Relaxed surfaces of Ti10Ge3Si3 (P-62m)

Miller indices refer to the conventional cell with roughly a = 7.5 Å, c = 5.2 Å. A slab's termination, or an adsorbate's site, needn't be the most stable one. Unless it was free, the lattice is the bulk crystal's, which may come from another functional.

A (0001) slab (6 Ge, 6 Si and 20 Ti atoms), relaxed in r2SCAN with the first 16 atoms held:
32
Lattice="7.4963 0 0 -3.7482 6.492 0 0 0 23.703" pbc="T T F"
Ti 3.748 2.164 9.892
Ti 0 4.328 9.892
Ge 2.936 0 11.198
Ti 5.62 0 11.198
Ti 0.938 1.625 11.198
Ge -1.468 2.543 11.198
Ge 2.28 3.949 11.198
Ti -2.81 4.867 11.198
Ti 3.748 2.164 12.505
Ti 0 4.328 12.505
Ti 1.885 0 13.776
Si 4.58 0 13.776
Ti -0.942 1.632 13.776
Si 1.458 2.526 13.776
Si -2.29 3.966 13.776
Ti 2.806 4.86 13.776
Ti 3.748 2.164 7.403
Ti 0 4.328 7.403
Si 4.563 0 8.52
Si 1.467 2.541 8.52
Si -2.281 3.951 8.52
Ti 1.904 0 8.772
Ti -0.952 1.649 8.772
Ti 2.796 4.843 8.772
Ti 3.748 2.164 15.209
Ti 0 4.328 15.209
Ti 5.575 0 16.176
Ti 0.961 1.664 16.176
Ti -2.787 4.828 16.176
Ge 2.89 0 16.429
Ge -1.445 2.503 16.429
Ge 2.303 3.989 16.429

A (0001) slab (6 Ge, 6 Si and 20 Ti atoms), relaxed in r2SCAN with the first 14 atoms held:
32
Lattice="7.4963 0 0 -3.7482 6.492 0 0 0 25.0095" pbc="T T F"
Ge 2.936 0 11.198
Ti 5.62 0 11.198
Ti 0.938 1.625 11.198
Ge -1.468 2.543 11.198
Ge 2.28 3.949 11.198
Ti -2.81 4.867 11.198
Ti 3.748 2.164 12.505
Ti 0 4.328 12.505
Ti 1.885 0 13.776
Si 4.58 0 13.776
Ti -0.942 1.632 13.776
Si 1.458 2.526 13.776
Si -2.29 3.966 13.776
Ti 2.806 4.86 13.776
Ti 3.748 2.164 7.411
Si 4.584 0.01 8.529
Si 1.465 2.517 8.529
Si 5.196 3.964 8.529
Ti 1.888 0.012 8.777
Ti 6.542 1.629 8.777
Ti 2.815 4.851 8.777
Ti 0 4.328 9.69
Ti 3.748 2.164 9.874
Ti 0 4.328 15.071
Ti 3.748 2.164 15.21
Ti 0.923 1.622 16.147
Ti -2.805 4.881 16.147
Ti 1.882 6.481 16.147
Ge 2.929 0.02 16.507
Ge 6.014 2.526 16.507
Ge 2.301 3.946 16.507
Ti 0 4.328 17.561
